Relaxed structures: R-3m RbLaS2(10-14) on Imma Zn2SnO4(100) [spinel (110)]

3 cells of RbLaS2(10-14) on 2 of Zn2SnO4(100), with [20-2-1] along [001]; the film is strained by −3.2% and −4.6% in the plane and +2.1% along its normal. The learned potential PET-MAD placed the film on the substrate, for up to three pairs of terminations. DFT then relaxed up to 6 Å on each side of the interface, with the rest of the substrate held and the rest of the film rigid, and the same atoms of each slab alone.

The interface (18 La, 128 O, 18 Rb, 36 S, 32 Sn and 64 Zn atoms), relaxed in r2SCAN+rVV10:
296
Lattice="0 8.6596 0 -12.4719 0 0 0 0 56" pbc="T T F"
O -7.793 8.449 6.829
O -1.558 8.449 6.829
O -10.913 8.485 6.872
O -4.677 8.485 6.872
Zn -7.793 6.546 7.034
Zn -1.557 6.546 7.034
Sn -12.428 0.073 8.107
Sn -9.396 0.074 8.105
Sn -6.192 0.073 8.107
Sn -3.16 0.074 8.105
O -12.393 2.069 8.339
O -9.432 2.07 8.338
O -6.157 2.069 8.339
O -3.196 2.07 8.338
O -9.24 6.504 8.252
O -6.348 6.5 8.252
O -3.004 6.504 8.252
O -0.112 6.5 8.252
Zn -10.911 5.753 8.62
Zn -4.675 5.753 8.62
Zn -7.793 2.835 8.698
Zn -1.557 2.835 8.698
O -10.912 8.603 9.626
O -7.794 8.624 9.583
O -4.676 8.603 9.626
O -1.558 8.624 9.583
Zn -10.911 2.143 9.693
Zn -4.675 2.143 9.693
O -10.912 4.321 9.91
O -4.676 4.321 9.91
O -7.795 4.372 9.91
O -1.559 4.372 9.91
Zn -7.796 6.604 9.855
Zn -1.56 6.604 9.855
Zn -7.795 1.171 11.222
Zn -1.56 1.171 11.222
O -12.372 2.283 11.285
O -9.457 2.283 11.285
O -6.136 2.283 11.285
O -3.221 2.283 11.285
Sn -9.352 4.318 11.303
Sn -6.237 4.318 11.302
Sn -3.116 4.318 11.303
Sn -0.002 4.318 11.302
O -9.263 6.367 11.287
O -6.329 6.367 11.286
O -3.027 6.367 11.287
O -0.093 6.367 11.286
Zn -10.913 7.493 11.257
Zn -4.677 7.493 11.257
O -10.913 4.324 12.685
O -7.795 4.335 12.685
O -4.677 4.324 12.685
O -1.559 4.335 12.685
Zn -10.913 2.165 12.782
Zn -4.677 2.165 12.782
Zn -7.795 6.495 12.782
Zn -1.559 6.495 12.782
O -10.913 0.006 12.879
O -4.677 0.006 12.879
O -7.795 8.654 12.879
O -1.559 8.654 12.879
Sn -9.354 0 14.278
Sn -6.236 0 14.278
Sn -3.118 0 14.278
Sn 0 0 14.278
O -12.366 2.038 14.278
O -9.46 2.038 14.278
O -6.13 2.038 14.278
O -3.224 2.038 14.278
Zn -7.795 3.108 14.278
Zn -1.559 3.108 14.278
Zn -10.913 5.552 14.278
Zn -4.677 5.552 14.278
O -9.248 6.622 14.278
O -6.341 6.622 14.278
O -3.013 6.622 14.278
O -0.106 6.622 14.278
O -10.913 0.006 15.677
O -4.677 0.006 15.677
O -7.795 8.654 15.677
O -1.559 8.654 15.677
Zn -10.913 2.165 15.774
Zn -4.677 2.165 15.774
Zn -7.795 6.495 15.774
Zn -1.559 6.495 15.774
O -10.913 4.324 15.871
O -7.795 4.335 15.871
O -4.677 4.324 15.871
O -1.559 4.335 15.871
Zn -7.795 1.222 17.27
Zn -1.559 1.222 17.27
O -12.366 2.292 17.27
O -9.46 2.292 17.27
O -6.13 2.292 17.27
O -3.224 2.292 17.27
Sn -9.354 4.33 17.27
Sn -6.236 4.33 17.27
Sn -3.118 4.33 17.27
Sn 0 4.33 17.27
O -9.248 6.368 17.27
O -6.341 6.368 17.27
O -3.013 6.368 17.27
O -0.106 6.368 17.27
Zn -10.913 7.438 17.27
Zn -4.677 7.438 17.27
O -10.913 4.324 18.669
O -7.795 4.335 18.669
O -4.677 4.324 18.669
O -1.559 4.335 18.669
Zn -10.913 2.165 18.766
Zn -4.677 2.165 18.766
Zn -7.795 6.495 18.766
Zn -1.559 6.495 18.766
O -10.913 0.006 18.863
O -4.677 0.006 18.863
O -7.795 8.654 18.863
O -1.559 8.654 18.863
Sn -9.354 0 20.262
Sn -6.236 0 20.262
Sn -3.118 0 20.262
Sn 0 0 20.262
O -12.366 2.038 20.262
O -9.46 2.038 20.262
O -6.13 2.038 20.262
O -3.224 2.038 20.262
Zn -7.795 3.108 20.262
Zn -1.559 3.108 20.262
Zn -10.913 5.552 20.262
Zn -4.677 5.552 20.262
O -9.248 6.622 20.262
O -6.341 6.622 20.262
O -3.013 6.622 20.262
O -0.106 6.622 20.262
O -10.913 0.006 21.662
O -4.677 0.006 21.662
O -7.795 8.654 21.662
O -1.559 8.654 21.662
Zn -10.913 2.165 21.759
Zn -4.677 2.165 21.759
Zn -7.795 6.495 21.759
Zn -1.559 6.495 21.759
O -10.913 4.324 21.856
O -7.795 4.335 21.856
O -4.677 4.324 21.856
O -1.559 4.335 21.856
Zn -7.795 1.222 23.255
Zn -1.559 1.222 23.255
O -12.366 2.292 23.255
O -9.46 2.292 23.255
O -6.13 2.292 23.255
O -3.224 2.292 23.255
Sn -9.354 4.33 23.255
Sn -6.236 4.33 23.255
Sn -3.118 4.33 23.255
Sn 0 4.33 23.255
O -9.248 6.368 23.255
O -6.341 6.368 23.255
O -3.013 6.368 23.255
O -0.106 6.368 23.255
Zn -10.913 7.438 23.255
Zn -4.677 7.438 23.255
O -10.913 4.324 24.654
O -7.795 4.335 24.654
O -4.677 4.324 24.654
O -1.559 4.335 24.654
O -10.913 0.006 24.848
O -4.677 0.006 24.848
Zn -10.913 2.165 24.751
Zn -4.677 2.165 24.751
Zn -7.795 6.495 24.751
Zn -1.559 6.495 24.751
O -7.795 8.654 24.848
O -1.559 8.654 24.848
O -12.407 2.034 26.217
O -9.45 2.046 26.201
O -3.197 2.041 26.226
O -6.131 2.051 26.199
Zn -10.906 5.548 26.217
Sn -3.127 8.655 26.22
Sn -0.004 8.651 26.21
Sn -9.331 0.013 26.261
Sn -6.251 0.018 26.268
Zn -7.788 3.135 26.268
Zn -1.564 3.189 26.279
Zn -4.694 5.523 26.253
O -9.251 6.64 26.268
O -6.34 6.64 26.29
O -3.018 6.617 26.284
O -0.109 6.62 26.27
O -10.934 0.03 27.609
O -4.663 0.006 27.625
Zn -10.917 2.257 27.613
Zn -4.686 2.368 27.608
O -1.566 8.626 27.626
O -7.789 0.023 27.692
O -10.944 4.325 27.817
O -7.775 4.32 27.849
O -1.583 4.33 27.924
O -4.682 4.413 27.93
Zn -1.589 6.475 27.867
Zn -7.778 6.554 27.915
Zn -10.936 7.112 28.712
Zn -4.682 7.054 28.693
Zn -1.606 1.486 28.811
O -9.495 2.161 29.142
O -6.058 2.246 29.125
O -12.392 2.251 29.115
O -3.252 2.311 29.108
Sn -9.35 4.29 29.205
O -9.319 6.332 29.211
Sn -0.001 4.336 29.329
O -6.31 6.342 29.316
O -3.05 6.37 29.349
O -0.081 6.354 29.261
Sn -6.304 4.308 29.382
Sn -3.13 4.353 29.437
Zn -7.75 1.283 29.481
Zn -10.965 1.843 30.412
Zn -4.664 1.79 30.45
O -10.856 4.026 30.576
O -7.922 4.145 30.615
O -4.75 4.082 30.717
O -1.514 4.158 30.682
S -7.302 1.154 31.808
Rb -1.256 7.141 31.755
Rb -5.282 7.119 32.021
Rb -9.324 7.195 31.964
S -3.39 1.18 32.202
S -11.425 1.106 32.406
La -9.341 3.394 32.701
La -1.12 3.203 32.889
La -5.306 3.275 33.087
S -11.549 5.088 33.404
S -3.194 5.038 33.474
S -7.31 5.173 33.531
S -9.392 2.807 35.55
Rb -7.37 0.232 35.664
S -1.119 2.769 35.737
Rb -11.483 0.297 35.807
Rb -3.188 0.275 35.876
S -5.28 2.756 35.85
La -11.492 4.716 36.242
La -7.375 4.719 36.338
La -3.174 4.736 36.32
S -9.437 6.634 36.578
S -5.275 6.625 36.576
S -1.094 6.626 36.574
S -11.504 4.705 39.203
S -7.347 4.705 39.203
S -3.19 4.705 39.203
Rb -9.425 2.3 39.45
Rb -5.268 2.3 39.45
Rb -1.111 2.3 39.45
La -9.426 6.629 39.45
La -5.269 6.629 39.45
La -1.111 6.629 39.45
S -11.504 8.554 39.698
S -7.347 8.554 39.698
S -3.189 8.554 39.698
S -9.425 6.642 42.384
S -5.268 6.642 42.384
S -1.111 6.642 42.384
Rb -11.504 4.237 42.632
Rb -7.346 4.237 42.632
Rb -3.189 4.237 42.632
La -11.505 8.567 42.632
La -7.347 8.567 42.632
La -3.19 8.567 42.632
S -9.425 1.832 42.879
S -5.268 1.832 42.879
S -1.111 1.832 42.879
S -11.504 8.569 45.56
S -7.347 8.569 45.56
S -3.19 8.569 45.56
La -9.426 1.808 45.81
La -5.269 1.808 45.81
La -1.112 1.808 45.81
Rb -9.423 6.193 45.817
Rb -5.266 6.193 45.817
Rb -1.108 6.193 45.817
S -11.504 3.777 45.987
S -7.346 3.777 45.987
S -3.189 3.777 45.987
S -9.424 1.917 48.708
S -5.266 1.917 48.708
S -1.109 1.917 48.708
La -11.505 3.895 48.795
La -7.347 3.895 48.795
La -3.19 3.895 48.795
S -9.423 5.694 49.154
S -5.266 5.694 49.154
S -1.109 5.694 49.154
Rb -11.499 8.155 49.194
Rb -7.341 8.155 49.194
Rb -3.184 8.155 49.194

The strained slab of R-3m RbLaS2(10-14) alone (18 La, 18 Rb and 36 S atoms), relaxed in r2SCAN+rVV10:
72
Lattice="0 8.6596 0 -12.4719 0 0 0 0 30.24" pbc="T T F"
Rb -1.139 7.014 6.94
S -11.534 0.809 7
S -7.376 0.81 7
S -3.218 0.809 7.001
Rb -9.454 7.015 6.965
Rb -5.297 7.015 6.956
La -9.455 2.624 7.37
La -5.297 2.623 7.371
La -1.141 2.623 7.371
S -11.534 4.597 7.453
S -7.376 4.596 7.454
S -3.218 4.597 7.453
S -9.455 2.738 10.178
S -5.297 2.739 10.179
S -1.141 2.739 10.179
Rb -11.534 0.324 10.372
Rb -7.375 0.324 10.373
Rb -3.218 0.323 10.373
La -11.534 4.706 10.363
La -7.376 4.706 10.363
La -3.219 4.707 10.362
S -9.455 6.608 10.616
S -5.298 6.608 10.616
S -1.14 6.607 10.617
S -11.533 4.676 13.299
S -7.376 4.676 13.299
S -3.219 4.676 13.299
Rb -9.454 2.271 13.547
Rb -5.297 2.271 13.547
Rb -1.14 2.271 13.547
La -9.455 6.6 13.546
La -5.298 6.6 13.546
La -1.14 6.6 13.546
S -11.533 8.525 13.794
S -7.376 8.525 13.794
S -3.218 8.525 13.794
S -9.454 6.613 16.48
S -5.297 6.613 16.48
S -1.14 6.613 16.48
Rb -11.533 4.208 16.728
Rb -7.375 4.208 16.728
Rb -3.218 4.208 16.728
La -11.534 8.538 16.728
La -7.376 8.538 16.728
La -3.219 8.538 16.728
S -9.454 1.803 16.975
S -5.297 1.803 16.975
S -1.14 1.803 16.975
S -11.533 8.539 19.656
S -7.376 8.539 19.656
S -3.219 8.539 19.656
La -9.455 1.779 19.906
La -5.298 1.779 19.906
La -1.141 1.779 19.906
Rb -9.452 6.164 19.913
Rb -5.295 6.164 19.913
Rb -1.137 6.164 19.913
S -11.533 3.748 20.083
S -7.375 3.748 20.083
S -3.218 3.748 20.083
S -9.453 1.888 22.804
S -5.295 1.888 22.804
S -1.138 1.888 22.804
La -11.534 3.866 22.891
La -7.376 3.866 22.891
La -3.219 3.866 22.891
S -9.452 5.665 23.25
S -5.295 5.665 23.25
S -1.137 5.665 23.25
Rb -11.528 8.126 23.29
Rb -7.37 8.126 23.29
Rb -3.213 8.126 23.29

The interface (18 La, 128 O, 18 Rb, 36 S, 32 Sn and 64 Zn atoms), relaxed in r2SCAN+rVV10:
296
Lattice="0 8.6596 0 -12.4719 0 0 0 0 56" pbc="T T F"
O -6.434 6.796 6.75
O -0.198 6.796 6.75
O -11.803 1.798 6.944
O -5.567 1.798 6.944
Sn -12.334 8.655 7.383
Sn -6.098 8.655 7.383
Zn -11.736 5.498 7.539
Zn -5.5 5.498 7.539
O -7.718 8.602 8.542
O -1.482 8.602 8.542
Zn -10.824 1.905 8.625
Zn -4.588 1.905 8.625
O -10.816 8.512 8.646
O -4.58 8.512 8.646
O -10.956 4.312 8.667
O -4.72 4.312 8.667
O -7.754 4.628 8.734
O -1.518 4.628 8.734
Zn -7.844 6.718 8.835
Zn -1.608 6.718 8.835
Zn -7.787 1.179 10.044
Zn -1.551 1.179 10.044
O -9.438 2.311 9.977
O -3.202 2.311 9.977
Sn -9.338 4.346 10.03
Sn -3.102 4.346 10.03
O -12.353 2.265 10.097
O -6.117 2.265 10.097
Sn -6.271 4.283 10.149
Sn -0.035 4.283 10.149
O -6.296 6.345 10.18
O -0.06 6.345 10.18
O -9.282 6.373 10.18
O -3.046 6.373 10.18
Zn -10.916 7.447 10.207
Zn -4.68 7.447 10.207
O -10.888 4.298 11.479
O -7.83 4.304 11.522
O -4.652 4.298 11.479
O -1.594 4.304 11.522
Zn -10.901 2.182 11.611
Zn -4.665 2.182 11.611
O -10.909 0.047 11.745
O -4.673 0.047 11.745
Zn -7.792 6.451 11.658
Zn -1.556 6.451 11.658
O -7.799 8.648 11.714
O -1.563 8.648 11.714
Sn -9.354 0 13.112
Sn -6.236 0 13.112
Sn -3.118 0 13.112
Sn 0 0 13.112
O -12.366 2.038 13.112
O -9.46 2.038 13.112
O -6.13 2.038 13.112
O -3.224 2.038 13.112
Zn -7.795 3.108 13.112
Zn -1.559 3.108 13.112
Zn -10.913 5.552 13.112
Zn -4.677 5.552 13.112
O -9.248 6.622 13.112
O -6.341 6.622 13.112
O -3.013 6.622 13.112
O -0.106 6.622 13.112
O -10.913 0.006 14.511
O -4.677 0.006 14.511
O -7.795 8.654 14.511
O -1.559 8.654 14.511
Zn -10.913 2.165 14.608
Zn -4.677 2.165 14.608
Zn -7.795 6.495 14.608
Zn -1.559 6.495 14.608
O -10.913 4.324 14.705
O -7.795 4.335 14.705
O -4.677 4.324 14.705
O -1.559 4.335 14.705
Zn -7.795 1.222 16.104
Zn -1.559 1.222 16.104
O -12.366 2.292 16.104
O -9.46 2.292 16.104
O -6.13 2.292 16.104
O -3.224 2.292 16.104
Sn -9.354 4.33 16.104
Sn -6.236 4.33 16.104
Sn -3.118 4.33 16.104
Sn 0 4.33 16.104
O -9.248 6.368 16.104
O -6.341 6.368 16.104
O -3.013 6.368 16.104
O -0.106 6.368 16.104
Zn -10.913 7.438 16.104
Zn -4.677 7.438 16.104
O -10.913 4.324 17.503
O -7.795 4.335 17.503
O -4.677 4.324 17.503
O -1.559 4.335 17.503
Zn -10.913 2.165 17.6
Zn -4.677 2.165 17.6
Zn -7.795 6.495 17.6
Zn -1.559 6.495 17.6
O -10.913 0.006 17.697
O -4.677 0.006 17.697
O -7.795 8.654 17.697
O -1.559 8.654 17.697
Sn -9.354 0 19.096
Sn -6.236 0 19.096
Sn -3.118 0 19.096
Sn 0 0 19.096
O -12.366 2.038 19.096
O -9.46 2.038 19.096
O -6.13 2.038 19.096
O -3.224 2.038 19.096
Zn -7.795 3.108 19.096
Zn -1.559 3.108 19.096
Zn -10.913 5.552 19.096
Zn -4.677 5.552 19.096
O -9.248 6.622 19.096
O -6.341 6.622 19.096
O -3.013 6.622 19.096
O -0.106 6.622 19.096
O -10.913 0.006 20.495
O -4.677 0.006 20.495
O -7.795 8.654 20.495
O -1.559 8.654 20.495
Zn -10.913 2.165 20.592
Zn -4.677 2.165 20.592
Zn -7.795 6.495 20.592
Zn -1.559 6.495 20.592
O -10.913 4.324 20.689
O -7.795 4.335 20.689
O -4.677 4.324 20.689
O -1.559 4.335 20.689
Zn -7.795 1.222 22.088
Zn -1.559 1.222 22.088
O -12.366 2.292 22.088
O -9.46 2.292 22.088
O -6.13 2.292 22.088
O -3.224 2.292 22.088
Sn -9.354 4.33 22.088
Sn -6.236 4.33 22.088
Sn -3.118 4.33 22.088
Sn 0 4.33 22.088
O -9.248 6.368 22.088
O -6.341 6.368 22.088
O -3.013 6.368 22.088
O -0.106 6.368 22.088
Zn -10.913 7.438 22.088
Zn -4.677 7.438 22.088
O -10.913 4.324 23.487
O -7.795 4.335 23.487
O -4.677 4.324 23.487
O -1.559 4.335 23.487
Zn -10.913 2.165 23.584
Zn -4.677 2.165 23.584
Zn -7.795 6.495 23.584
Zn -1.559 6.495 23.584
O -10.913 0.006 23.681
O -4.677 0.006 23.681
O -7.795 8.654 23.681
O -1.559 8.654 23.681
Sn -9.354 0 25.081
Sn -6.236 0 25.081
Sn -3.118 0 25.081
Sn 0 0 25.081
O -12.366 2.038 25.081
O -9.46 2.038 25.081
O -6.13 2.038 25.081
O -3.224 2.038 25.081
Zn -7.795 3.108 25.081
Zn -1.559 3.108 25.081
Zn -10.913 5.552 25.081
Zn -4.677 5.552 25.081
O -9.248 6.622 25.081
O -6.341 6.622 25.081
O -3.013 6.622 25.081
O -0.106 6.622 25.081
O -10.921 0.009 26.467
O -4.684 0.014 26.484
Zn -4.709 2.244 26.51
Zn -10.922 2.28 26.471
Zn -7.757 6.434 26.549
Zn -1.535 6.446 26.526
O -7.782 8.639 26.461
O -1.551 8.635 26.46
O -7.71 4.318 26.705
O -4.736 4.348 26.716
O -1.518 4.329 26.682
O -10.947 4.363 26.695
O -9.444 2.296 27.911
O -3.189 2.291 27.927
Zn -1.542 1.224 28.029
Sn -9.318 4.338 28.049
Sn -3.117 4.348 28.02
O -9.221 6.376 27.993
O -2.995 6.391 28.009
Zn -10.899 7.378 28.049
Zn -7.821 1.189 28.063
O -12.365 2.299 28.081
O -0.131 6.356 28.137
Zn -4.664 7.436 28.135
O -6.124 2.268 28.193
Sn -0.004 4.326 28.178
O -6.327 6.377 28.199
Sn -6.221 4.331 28.272
Zn -10.869 1.685 29.164
Zn -4.558 1.746 29.261
O -10.86 4.319 29.436
Zn -7.806 6.794 29.45
Zn -1.588 6.835 29.373
O -7.867 4.35 29.503
O -4.529 4.266 29.52
O -1.629 4.339 29.489
O -7.978 0.12 29.662
O -1.462 0.182 29.654
O -11.03 8.451 29.651
O -4.533 8.491 29.77
O -9.88 1.982 30.88
Zn -2.972 3.882 30.945
Sn -2.938 0.132 30.963
O -3.6 2.033 30.999
Sn -9.543 8.623 30.951
Zn -9.955 3.898 31.089
O -8.835 6.729 31.115
Rb -6.919 2.164 31.208
O -2.404 6.802 31.21
Rb -0.115 2.094 32.029
La -0.394 6.507 32.775
S -10.743 4.553 33.042
S -2.262 4.359 33.063
S -6.309 4.596 33.056
La -4.319 6.427 33.065
S -10.601 8.42 33.22
La -8.439 6.283 33.292
S -2.266 0.056 33.417
S -6.404 8.331 33.43
Rb -4.495 2.215 33.651
S -0.196 6.521 35.657
S -4.277 6.437 35.958
Rb -10.617 3.997 36.236
S -8.543 6.45 36.226
Rb -2.175 4.037 36.335
La -6.423 8.348 36.337
La -10.566 8.417 36.3
Rb -6.429 4.033 36.378
La -2.24 8.369 36.386
S -8.488 1.612 36.639
S -4.315 1.611 36.7
S -0.181 1.605 36.657
S -10.566 8.325 39.286
S -6.409 8.325 39.286
S -2.251 8.325 39.286
La -8.488 1.59 39.533
La -4.33 1.59 39.533
La -0.173 1.59 39.533
Rb -8.487 5.92 39.533
Rb -4.33 5.92 39.533
Rb -0.172 5.92 39.533
S -10.566 3.515 39.781
S -6.408 3.515 39.781
S -2.251 3.515 39.781
S -8.487 1.603 42.467
S -4.33 1.603 42.467
S -0.173 1.603 42.467
La -10.566 3.528 42.714
La -6.409 3.528 42.714
La -2.252 3.528 42.714
Rb -10.566 7.858 42.715
Rb -6.408 7.858 42.715
Rb -2.251 7.858 42.715
S -8.487 5.452 42.962
S -4.33 5.452 42.962
S -0.172 5.452 42.962
S -10.566 3.53 45.643
S -6.409 3.53 45.643
S -2.252 3.53 45.643
Rb -8.485 1.154 45.9
Rb -4.327 1.154 45.9
Rb -0.17 1.154 45.9
La -8.488 5.429 45.893
La -4.331 5.429 45.893
La -0.173 5.429 45.893
S -10.565 7.398 46.07
S -6.408 7.398 46.07
S -2.251 7.398 46.07
S -8.485 5.537 48.79
S -4.328 5.537 48.79
S -0.171 5.537 48.79
La -10.566 7.516 48.878
La -6.409 7.516 48.878
La -2.252 7.516 48.878
S -8.485 0.655 49.237
S -4.327 0.655 49.237
S -0.17 0.655 49.237
Rb -10.56 3.116 49.277
Rb -6.403 3.116 49.277
Rb -2.246 3.116 49.277
